Relaxed structures from a DFT study of Pt(CH3)2(CO)2 adsorbed on Si-terminated PtSi(011) (axes b < a < c)

They can include metastable forms and reference structures, such as a clean host or a free molecule. Learned potentials proposed many of the starting structures, and made any amorphous part.

A slab (C4H6O2Pt49Si48), relaxed in rev-vdW-DF2 with the first 48 atoms held:
109
Lattice="13.2958 0 0 -5.9615 11.8844 0 0 0 25" pbc="T T F"
Si 6.135 1.099 6
Si 12.101 1.52 6
Si 1.321 4.07 6
Si 7.286 4.491 6
Si -3.494 7.041 6
Si 2.472 7.462 6
Si 4.988 10.012 6
Si -2.342 10.433 6
Pt 3.877 0.831 6.859
Pt 8.06 2.352 6.859
Pt -0.938 3.802 6.859
Pt 3.245 5.323 6.859
Pt 7.544 6.773 6.859
Pt -1.569 8.294 6.859
Pt 2.729 9.744 6.859
Pt 6.912 11.265 6.859
Pt 10.164 0.376 7.21
Pt 1.167 1.826 7.21
Pt 5.35 3.347 7.21
Pt 9.648 4.797 7.21
Pt 0.535 6.318 7.21
Pt 4.834 7.768 7.21
Pt -4.279 9.289 7.21
Pt 0.019 10.739 7.21
Si 7.906 0.108 8.069
Si 10.422 2.658 8.069
Si 3.091 3.079 8.069
Si 5.607 5.629 8.069
Si -1.723 6.051 8.069
Si 0.793 8.601 8.069
Si 6.758 9.022 8.069
Si -4.021 11.572 8.069
Si 4.608 0.151 9.099
Si 7.124 2.701 9.099
Si -0.206 3.122 9.099
Si 2.31 5.672 9.099
Si 8.275 6.093 9.099
Si -2.505 8.643 9.099
Si 3.461 9.065 9.099
Si 5.977 11.615 9.099
Pt 0.567 0.984 9.958
Pt 4.866 2.433 9.958
Pt 9.049 3.955 9.958
Pt 0.051 5.405 9.958
Pt 4.234 6.926 9.958
Pt 8.533 8.376 9.958
Pt -0.58 9.897 9.958
Pt 3.719 11.347 9.958
Pt 6.945 0.469 10.284
Pt 11.175 1.973 10.271
Pt 2.134 3.441 10.264
Pt 6.362 4.94 10.264
Pt -2.684 6.406 10.261
Pt 1.56 7.914 10.257
Pt 5.804 9.382 10.266
Pt -3.272 10.885 10.257
Si -0.698 7.602 11.046
Si 2.847 1.3 11.123
Si 8.944 1.641 11.127
Si -1.976 4.273 11.141
Si 4.133 4.604 11.121
Si 6.511 7.239 11.124
Si 1.705 10.219 11.119
Si 7.788 10.558 11.111
Si -0.436 1.23 12.29
Si 5.546 1.621 12.299
Si 8.066 4.186 12.302
Si 0.731 4.587 12.293
Si 3.237 7.159 12.277
Si 9.184 7.561 12.279
Si -1.592 10.141 12.279
Si 4.383 10.562 12.288
Pt 0.895 6.91 12.947
Pt 5.735 3.94 13.04
Pt 5.205 8.367 13.043
Pt -3.921 9.889 13.011
Pt 10.544 0.984 13.052
Pt 1.552 2.413 13.061
Pt 10.038 5.38 13.109
Pt -1.813 7.843 13.112
Pt 0.376 11.295 13.118
Pt 3.581 0.421 13.206
Pt 7.837 1.876 13.212
Pt -1.221 3.412 13.228
Pt 3.031 4.861 13.202
Pt 7.247 6.359 13.205
Pt 2.434 9.347 13.194
Pt 6.682 10.813 13.198
Si 0.157 8.98 14.115
Si 1.295 0.151 14.157
Si 3.833 2.712 14.17
Si 9.782 3.127 14.164
Si -0.97 5.768 14.166
Si 4.964 6.106 14.161
Si 7.472 8.655 14.152
Si 2.68 11.62 14.185
H 1.899 7.029 16.035
C -0.765 6.383 16.082
Pt -0.352 8.508 16.37
H 2.356 8.724 16.366
C -2.224 9.066 16.474
C 1.644 7.926 16.615
O -3.295 9.422 16.67
H 1.278 10.599 16.938
H -0.419 11.182 16.983
O -0.91 5.746 17.077
C 0.255 10.36 17.252
H 1.722 7.702 17.693
H 0.229 10.206 18.342

A slab (C4H6O2Pt49Si48), relaxed in rev-vdW-DF2 with the first 48 atoms held:
109
Lattice="13.2958 0 0 -5.9615 11.8844 0 0 0 25" pbc="T T F"
Si 6.135 1.099 6
Si 12.101 1.52 6
Si 1.321 4.07 6
Si 7.286 4.491 6
Si -3.494 7.041 6
Si 2.472 7.462 6
Si 4.988 10.012 6
Si -2.342 10.433 6
Pt 3.877 0.831 6.859
Pt 8.06 2.352 6.859
Pt -0.938 3.802 6.859
Pt 3.245 5.323 6.859
Pt 7.544 6.773 6.859
Pt -1.569 8.294 6.859
Pt 2.729 9.744 6.859
Pt 6.912 11.265 6.859
Pt 10.164 0.376 7.21
Pt 1.167 1.826 7.21
Pt 5.35 3.347 7.21
Pt 9.648 4.797 7.21
Pt 0.535 6.318 7.21
Pt 4.834 7.768 7.21
Pt -4.279 9.289 7.21
Pt 0.019 10.739 7.21
Si 7.906 0.108 8.069
Si 10.422 2.658 8.069
Si 3.091 3.079 8.069
Si 5.607 5.629 8.069
Si -1.723 6.051 8.069
Si 0.793 8.601 8.069
Si 6.758 9.022 8.069
Si -4.021 11.572 8.069
Si 4.608 0.151 9.099
Si 7.124 2.701 9.099
Si -0.206 3.122 9.099
Si 2.31 5.672 9.099
Si 8.275 6.093 9.099
Si -2.505 8.643 9.099
Si 3.461 9.065 9.099
Si 5.977 11.615 9.099
Pt 0.567 0.984 9.958
Pt 4.866 2.433 9.958
Pt 9.049 3.955 9.958
Pt 0.051 5.405 9.958
Pt 4.234 6.926 9.958
Pt 8.533 8.376 9.958
Pt -0.58 9.897 9.958
Pt 3.719 11.347 9.958
Pt 6.952 0.472 10.267
Pt 11.174 1.97 10.265
Pt 2.137 3.444 10.269
Pt 6.361 4.94 10.265
Pt -2.676 6.417 10.266
Pt 1.546 7.913 10.267
Pt 5.803 9.386 10.262
Pt -3.266 10.884 10.269
Si 2.854 1.302 11.111
Si 8.942 1.64 11.12
Si -1.972 4.274 11.12
Si 4.128 4.615 11.117
Si 6.513 7.245 11.118
Si -0.686 7.583 11.124
Si 1.696 10.215 11.123
Si 7.793 10.552 11.109
Si -0.446 1.232 12.288
Si 5.537 1.643 12.282
Si 8.049 4.195 12.287
Si 0.714 4.619 12.288
Si 3.228 7.171 12.288
Si 9.197 7.591 12.29
Si -1.586 10.142 12.288
Si 4.384 10.559 12.289
Pt 1.538 2.423 13.047
Pt 5.721 3.956 13.043
Pt 10.026 5.403 13.049
Pt 0.902 6.929 13.049
Pt 5.213 8.374 13.04
Pt 10.534 0.981 13.053
Pt -3.914 9.899 13.054
Pt 0.394 11.343 13.052
Pt 3.578 0.434 13.201
Pt 7.836 1.901 13.2
Pt -1.242 3.403 13.2
Pt 3.016 4.875 13.195
Pt 7.241 6.365 13.192
Pt -1.799 7.852 13.203
Pt 2.428 9.341 13.203
Pt 6.698 10.819 13.2
Si 1.304 0.171 14.144
Si 3.822 2.724 14.132
Si 9.771 3.147 14.169
Si -1.003 5.698 14.167
Si 4.961 6.118 14.166
Si 7.479 8.642 14.168
Si 0.144 9.088 14.172
Si 2.663 11.631 14.164
H 12.133 1.973 16.227
H 0.45 2.728 16.155
Pt 0.774 0.091 16.592
H 2.514 2.146 16.573
C 6.287 11.212 16.583
C -0.161 1.98 16.675
H 3.439 0.639 16.827
O 5.206 10.882 16.766
C -4.11 10.353 16.858
C 2.515 1.173 17.082
O -3.391 9.498 17.099
H -0.243 2.252 17.739
H 2.478 1.341 18.169

A slab (C4H6O2Pt49Si48), relaxed in rev-vdW-DF2 with the first 48 atoms held:
109
Lattice="13.2958 0 0 -5.9615 11.8844 0 0 0 25" pbc="T T F"
Si 6.135 1.099 6
Si 12.101 1.52 6
Si 1.321 4.07 6
Si 7.286 4.491 6
Si -3.494 7.041 6
Si 2.472 7.462 6
Si 4.988 10.012 6
Si -2.342 10.433 6
Pt 3.877 0.831 6.859
Pt 8.06 2.352 6.859
Pt -0.938 3.802 6.859
Pt 3.245 5.323 6.859
Pt 7.544 6.773 6.859
Pt -1.569 8.294 6.859
Pt 2.729 9.744 6.859
Pt 6.912 11.265 6.859
Pt 10.164 0.376 7.21
Pt 1.167 1.826 7.21
Pt 5.35 3.347 7.21
Pt 9.648 4.797 7.21
Pt 0.535 6.318 7.21
Pt 4.834 7.768 7.21
Pt -4.279 9.289 7.21
Pt 0.019 10.739 7.21
Si 7.906 0.108 8.069
Si 10.422 2.658 8.069
Si 3.091 3.079 8.069
Si 5.607 5.629 8.069
Si -1.723 6.051 8.069
Si 0.793 8.601 8.069
Si 6.758 9.022 8.069
Si -4.021 11.572 8.069
Si 4.608 0.151 9.099
Si 7.124 2.701 9.099
Si -0.206 3.122 9.099
Si 2.31 5.672 9.099
Si 8.275 6.093 9.099
Si -2.505 8.643 9.099
Si 3.461 9.065 9.099
Si 5.977 11.615 9.099
Pt 0.567 0.984 9.958
Pt 4.866 2.433 9.958
Pt 9.049 3.955 9.958
Pt 0.051 5.405 9.958
Pt 4.234 6.926 9.958
Pt 8.533 8.376 9.958
Pt -0.58 9.897 9.958
Pt 3.719 11.347 9.958
Pt 6.946 0.469 10.285
Pt 11.176 1.972 10.27
Pt 2.135 3.443 10.264
Pt 6.363 4.94 10.265
Pt -2.687 6.402 10.253
Pt 1.556 7.913 10.258
Pt 5.806 9.382 10.266
Pt -3.272 10.885 10.256
Si 2.845 1.301 11.122
Si 8.944 1.641 11.126
Si -1.973 4.269 11.134
Si 4.133 4.605 11.123
Si 6.513 7.239 11.124
Si -0.706 7.603 11.055
Si 1.706 10.217 11.119
Si 7.79 10.558 11.112
Si -0.428 1.232 12.289
Si 5.546 1.625 12.297
Si 8.064 4.186 12.3
Si 0.739 4.595 12.293
Si 3.243 7.163 12.275
Si 9.191 7.567 12.281
Si -1.587 10.146 12.279
Si 4.388 10.568 12.283
Pt 10.55 0.991 13.048
Pt 5.736 3.944 13.041
Pt 0.904 6.921 12.959
Pt 5.211 8.371 13.041
Pt -3.92 9.897 13.013
Pt 1.555 2.42 13.064
Pt 10.04 5.378 13.1
Pt -1.809 7.854 13.13
Pt 0.381 11.298 13.124
Pt 3.582 0.425 13.204
Pt 7.836 1.878 13.212
Pt -1.216 3.415 13.228
Pt 3.036 4.869 13.206
Pt 7.253 6.362 13.207
Pt 2.447 9.351 13.198
Pt 6.683 10.819 13.196
Si -0.968 5.758 14.134
Si 7.477 8.663 14.142
Si 0.178 8.997 14.118
Si 1.297 0.155 14.168
Si 3.834 2.716 14.169
Si 9.781 3.13 14.161
Si 4.971 6.112 14.164
Si 2.692 11.626 14.176
C -0.622 6.372 15.997
H -3.251 6.874 16.054
Pt -0.975 8.45 16.12
H 1.786 7.948 16.211
H -3.721 8.592 16.23
C -2.995 7.826 16.534
H 1.545 9.701 16.521
C -1.447 10.272 16.625
C 1.129 8.697 16.668
O -0.301 5.75 16.965
O -1.744 11.312 17
H -3.025 7.709 17.629
H 1.014 8.492 17.742

A slab (C4H6O2Pt49Si48), relaxed in rev-vdW-DF2 with the first 48 atoms held:
109
Lattice="13.2958 0 0 -5.9615 11.8844 0 0 0 25" pbc="T T F"
Si 6.135 1.099 6
Si 12.101 1.52 6
Si 1.321 4.07 6
Si 7.286 4.491 6
Si -3.494 7.041 6
Si 2.472 7.462 6
Si 4.988 10.012 6
Si -2.342 10.433 6
Pt 3.877 0.831 6.859
Pt 8.06 2.352 6.859
Pt -0.938 3.802 6.859
Pt 3.245 5.323 6.859
Pt 7.544 6.773 6.859
Pt -1.569 8.294 6.859
Pt 2.729 9.744 6.859
Pt 6.912 11.265 6.859
Pt 10.164 0.376 7.21
Pt 1.167 1.826 7.21
Pt 5.35 3.347 7.21
Pt 9.648 4.797 7.21
Pt 0.535 6.318 7.21
Pt 4.834 7.768 7.21
Pt -4.279 9.289 7.21
Pt 0.019 10.739 7.21
Si 7.906 0.108 8.069
Si 10.422 2.658 8.069
Si 3.091 3.079 8.069
Si 5.607 5.629 8.069
Si -1.723 6.051 8.069
Si 0.793 8.601 8.069
Si 6.758 9.022 8.069
Si -4.021 11.572 8.069
Si 4.608 0.151 9.099
Si 7.124 2.701 9.099
Si -0.206 3.122 9.099
Si 2.31 5.672 9.099
Si 8.275 6.093 9.099
Si -2.505 8.643 9.099
Si 3.461 9.065 9.099
Si 5.977 11.615 9.099
Pt 0.567 0.984 9.958
Pt 4.866 2.433 9.958
Pt 9.049 3.955 9.958
Pt 0.051 5.405 9.958
Pt 4.234 6.926 9.958
Pt 8.533 8.376 9.958
Pt -0.58 9.897 9.958
Pt 3.719 11.347 9.958
Pt 6.945 0.469 10.284
Pt 11.175 1.973 10.271
Pt 2.134 3.441 10.264
Pt 6.362 4.94 10.264
Pt -2.684 6.406 10.261
Pt 1.56 7.914 10.257
Pt 5.804 9.382 10.266
Pt -3.272 10.885 10.258
Si -0.698 7.602 11.047
Si 2.847 1.3 11.123
Si 8.944 1.641 11.127
Si -1.976 4.272 11.141
Si 4.133 4.604 11.121
Si 6.51 7.239 11.124
Si 1.705 10.219 11.119
Si 7.788 10.558 11.112
Si -0.436 1.23 12.29
Si 5.546 1.621 12.299
Si 8.066 4.186 12.301
Si 0.731 4.586 12.293
Si 3.238 7.159 12.277
Si 9.184 7.562 12.279
Si -1.591 10.142 12.279
Si 4.383 10.562 12.288
Pt 0.895 6.909 12.947
Pt 5.735 3.939 13.04
Pt 5.206 8.367 13.043
Pt -3.921 9.889 13.013
Pt 10.544 0.983 13.052
Pt 1.552 2.413 13.061
Pt 10.038 5.38 13.108
Pt -1.812 7.843 13.113
Pt 0.376 11.295 13.118
Pt 3.581 0.421 13.206
Pt 7.837 1.876 13.212
Pt -1.221 3.411 13.228
Pt 3.031 4.86 13.202
Pt 7.247 6.359 13.205
Pt 2.435 9.346 13.194
Pt 6.682 10.812 13.198
Si 0.159 8.98 14.116
Si 1.295 0.151 14.157
Si 3.833 2.712 14.17
Si 9.783 3.127 14.164
Si -0.97 5.767 14.165
Si 4.964 6.105 14.161
Si 7.473 8.655 14.153
Si 2.68 11.619 14.184
H 1.892 6.99 16.026
C -0.772 6.38 16.083
Pt -0.336 8.499 16.372
H 2.374 8.678 16.356
C -2.201 9.081 16.484
C 1.652 7.89 16.608
O -3.267 9.449 16.681
H 1.328 10.566 16.935
H -0.36 11.175 16.98
O -0.927 5.743 17.077
C 0.301 10.343 17.25
H 1.733 7.664 17.686
H 0.276 10.192 18.34

A slab (C4H6O2Pt49Si48), relaxed in rev-vdW-DF2 with the first 48 atoms held:
109
Lattice="13.2958 0 0 -5.9615 11.8844 0 0 0 25" pbc="T T F"
Si 6.135 1.099 6
Si 12.101 1.52 6
Si 1.321 4.07 6
Si 7.286 4.491 6
Si -3.494 7.041 6
Si 2.472 7.462 6
Si 4.988 10.012 6
Si -2.342 10.433 6
Pt 3.877 0.831 6.859
Pt 8.06 2.352 6.859
Pt -0.938 3.802 6.859
Pt 3.245 5.323 6.859
Pt 7.544 6.773 6.859
Pt -1.569 8.294 6.859
Pt 2.729 9.744 6.859
Pt 6.912 11.265 6.859
Pt 10.164 0.376 7.21
Pt 1.167 1.826 7.21
Pt 5.35 3.347 7.21
Pt 9.648 4.797 7.21
Pt 0.535 6.318 7.21
Pt 4.834 7.768 7.21
Pt -4.279 9.289 7.21
Pt 0.019 10.739 7.21
Si 7.906 0.108 8.069
Si 10.422 2.658 8.069
Si 3.091 3.079 8.069
Si 5.607 5.629 8.069
Si -1.723 6.051 8.069
Si 0.793 8.601 8.069
Si 6.758 9.022 8.069
Si -4.021 11.572 8.069
Si 4.608 0.151 9.099
Si 7.124 2.701 9.099
Si -0.206 3.122 9.099
Si 2.31 5.672 9.099
Si 8.275 6.093 9.099
Si -2.505 8.643 9.099
Si 3.461 9.065 9.099
Si 5.977 11.615 9.099
Pt 0.567 0.984 9.958
Pt 4.866 2.433 9.958
Pt 9.049 3.955 9.958
Pt 0.051 5.405 9.958
Pt 4.234 6.926 9.958
Pt 8.533 8.376 9.958
Pt -0.58 9.897 9.958
Pt 3.719 11.347 9.958
Pt 6.952 0.469 10.266
Pt 11.171 1.971 10.258
Pt 2.131 3.441 10.284
Pt 6.361 4.944 10.271
Pt -2.68 6.413 10.264
Pt 1.548 7.911 10.264
Pt 5.798 9.377 10.261
Pt -3.255 10.885 10.257
Si 7.783 10.573 11.046
Si 2.852 1.306 11.118
Si 8.935 1.645 11.112
Si -1.968 4.271 11.123
Si 4.129 4.612 11.127
Si 6.506 7.244 11.141
Si -0.681 7.575 11.121
Si 1.696 10.21 11.124
Si -0.444 1.228 12.279
Si 5.531 1.649 12.288
Si 8.046 4.201 12.29
Si 0.732 4.592 12.299
Si 3.252 7.157 12.301
Si 9.213 7.557 12.292
Si -1.577 10.13 12.277
Si 4.37 10.533 12.279
Pt -3.92 9.88 12.946
Pt 10.523 0.975 13.013
Pt 0.921 6.911 13.04
Pt 0.392 11.338 13.043
Pt 1.524 2.381 13.118
Pt 5.73 3.954 13.052
Pt 10.034 5.384 13.061
Pt 5.224 8.351 13.108
Pt 6.67 10.814 13.113
Pt 3.582 0.432 13.193
Pt 7.83 1.899 13.198
Pt -1.233 3.392 13.206
Pt 3.023 4.847 13.212
Pt 7.261 6.382 13.227
Pt -1.783 7.831 13.202
Pt 2.433 9.33 13.205
Si 1.307 0.066 14.116
Si 3.828 2.705 14.184
Si 9.777 3.122 14.157
Si -0.981 5.683 14.17
Si 4.968 6.098 14.164
Si 7.511 8.738 14.165
Si 0.15 9.076 14.16
Si 2.659 11.626 14.154
H -2.923 9.945 16.015
C 7.708 9.351 16.082
H -2.429 11.629 16.349
Pt -5.141 11.467 16.374
C 12.257 0.178 16.489
C -3.155 10.844 16.601
O 11.194 0.555 16.687
H 2.499 1.637 16.939
H 0.816 2.256 16.997
O 7.548 8.715 17.076
C 1.474 1.418 17.259
H -3.07 10.614 17.678
H 1.454 1.26 18.348
